Relaxed structures: R-3m SrSn2As2(0001) on Pm-3m FeRh(110)

4 cells of SrSn2As2(0001) on 5 of FeRh(110), with [1-210] along [1-10]; the film is strained by +1.8% and −0.2% in the plane and −0.7% along its normal. The learned potential PET-MAD placed the film on the substrate, for up to three pairs of terminations. DFT then relaxed up to 6 Å on each side of the interface, with the rest of the substrate held and the rest of the film rigid, and the same atoms of each slab alone.

The interface (16 As, 30 Fe, 30 Rh, 16 Sn and 8 Sr atoms), relaxed in r2SCAN+rVV10:
100
Lattice="0 4.2205 0 -14.9219 0 0 0 0 43.2" pbc="T T F"
Rh -13.43 0 7.386
Rh -10.445 0 7.386
Rh -7.461 0 7.386
Rh -4.477 0 7.386
Rh -1.492 0 7.386
Fe -11.938 2.11 7.386
Fe -8.953 2.11 7.386
Fe -5.969 2.11 7.386
Fe -2.984 2.11 7.386
Fe 0 2.11 7.386
Fe -11.938 0 9.497
Fe -8.953 0 9.497
Fe -5.969 0 9.497
Fe -2.984 0 9.497
Fe 0 0 9.497
Rh -13.43 2.11 9.497
Rh -10.445 2.11 9.497
Rh -7.461 2.11 9.497
Rh -4.477 2.11 9.497
Rh -1.492 2.11 9.497
Rh -13.43 0 11.607
Rh -10.445 0 11.607
Rh -7.461 0 11.607
Rh -4.477 0 11.607
Rh -1.492 0 11.607
Fe -11.938 2.11 11.607
Fe -8.953 2.11 11.607
Fe -5.969 2.11 11.607
Fe -2.984 2.11 11.607
Fe 0 2.11 11.607
Fe -11.939 0.003 13.709
Fe -5.96 0.004 13.722
Fe -2.983 0 13.725
Fe -0.013 0 13.716
Rh -13.428 2.116 13.706
Rh -10.44 2.11 13.706
Rh -7.459 2.111 13.714
Rh -4.479 2.117 13.721
Rh -1.495 2.108 13.72
Fe -8.945 4.217 13.723
Rh -13.445 0.032 15.8
Rh -10.449 0.003 15.792
Rh -7.45 0.01 15.816
Rh -4.464 0.03 15.838
Fe -14.907 2.123 15.813
Fe -11.929 2.123 15.823
Fe -8.952 2.12 15.835
Fe -5.978 2.125 15.847
Fe -2.99 2.121 15.824
Rh -1.496 4.214 15.848
Rh -13.412 2.141 17.84
Rh -10.436 2.14 17.859
Rh -7.504 2.143 17.881
Rh -4.469 2.136 17.866
Rh -1.469 2.115 17.852
Fe -14.861 0.014 17.977
Fe -8.985 0.012 17.981
Fe -6.004 0.038 18.032
Fe -3.006 0.018 18.03
Fe -11.915 0.052 17.971
Sn -8.904 1.692 20.17
Sn -5.161 3.092 20.297
Sn -12.581 3.176 20.28
Sn -1.409 1.541 20.36
As -13.88 1.214 21.691
As -6.428 1.179 21.696
As -10.107 3.589 21.66
As -2.699 3.582 21.681
Sr -11.384 1.389 23.657
Sr -3.959 1.395 23.678
Sr -7.663 3.4 23.669
Sr -0.213 3.419 23.685
As -8.919 1.355 25.621
As -1.458 1.355 25.621
As -12.649 3.465 25.621
As -5.189 3.465 25.621
Sn -13.894 1.353 26.965
Sn -6.433 1.353 26.965
Sn -10.163 3.463 26.965
Sn -2.702 3.463 26.965
Sn -11.425 1.353 29.187
Sn -3.964 1.353 29.187
Sn -7.695 3.463 29.187
Sn -0.234 3.463 29.187
As -8.929 1.353 30.53
As -1.468 1.353 30.53
As -12.659 3.463 30.53
As -5.198 3.463 30.53
Sr -13.912 1.356 32.486
Sr -6.451 1.356 32.486
Sr -10.182 3.466 32.486
Sr -2.721 3.466 32.486
As -11.434 1.358 34.403
As -3.973 1.358 34.403
As -7.703 3.468 34.403
As -0.243 3.468 34.403
Sn -8.955 1.354 35.776
Sn -1.494 1.354 35.776
Sn -12.685 3.464 35.776
Sn -5.224 3.464 35.776

The strained slab of R-3m SrSn2As2(0001) alone (16 As, 16 Sn and 8 Sr atoms), relaxed in r2SCAN+rVV10:
40
Lattice="0 4.2205 0 -14.9219 0 0 0 0 28.8" pbc="T T F"
Sn -8.869 1.484 6.649
Sn -1.409 1.483 6.649
Sn -12.6 3.594 6.649
Sn -5.139 3.594 6.649
As -13.844 1.484 8.032
As -6.383 1.484 8.032
As -10.114 3.594 8.032
As -2.653 3.594 8.032
Sr -11.373 1.484 9.983
Sr -3.912 1.484 9.983
Sr -7.643 3.594 9.983
Sr -0.182 3.594 9.983
As -8.895 1.484 11.945
As -1.434 1.484 11.945
As -12.625 3.594 11.945
As -5.164 3.594 11.945
Sn -13.869 1.481 13.289
Sn -6.409 1.481 13.289
Sn -10.139 3.592 13.289
Sn -2.678 3.592 13.289
Sn -11.401 1.482 15.511
Sn -3.94 1.482 15.511
Sn -7.67 3.592 15.511
Sn -0.209 3.592 15.511
As -8.905 1.482 16.854
As -1.444 1.482 16.854
As -12.635 3.592 16.854
As -5.174 3.592 16.854
Sr -13.888 1.484 18.81
Sr -6.427 1.484 18.81
Sr -10.158 3.595 18.81
Sr -2.697 3.595 18.81
As -11.41 1.486 20.727
As -3.949 1.486 20.727
As -7.679 3.597 20.727
As -0.218 3.597 20.727
Sn -8.931 1.483 22.099
Sn -1.47 1.483 22.099
Sn -12.661 3.593 22.099
Sn -5.2 3.593 22.099
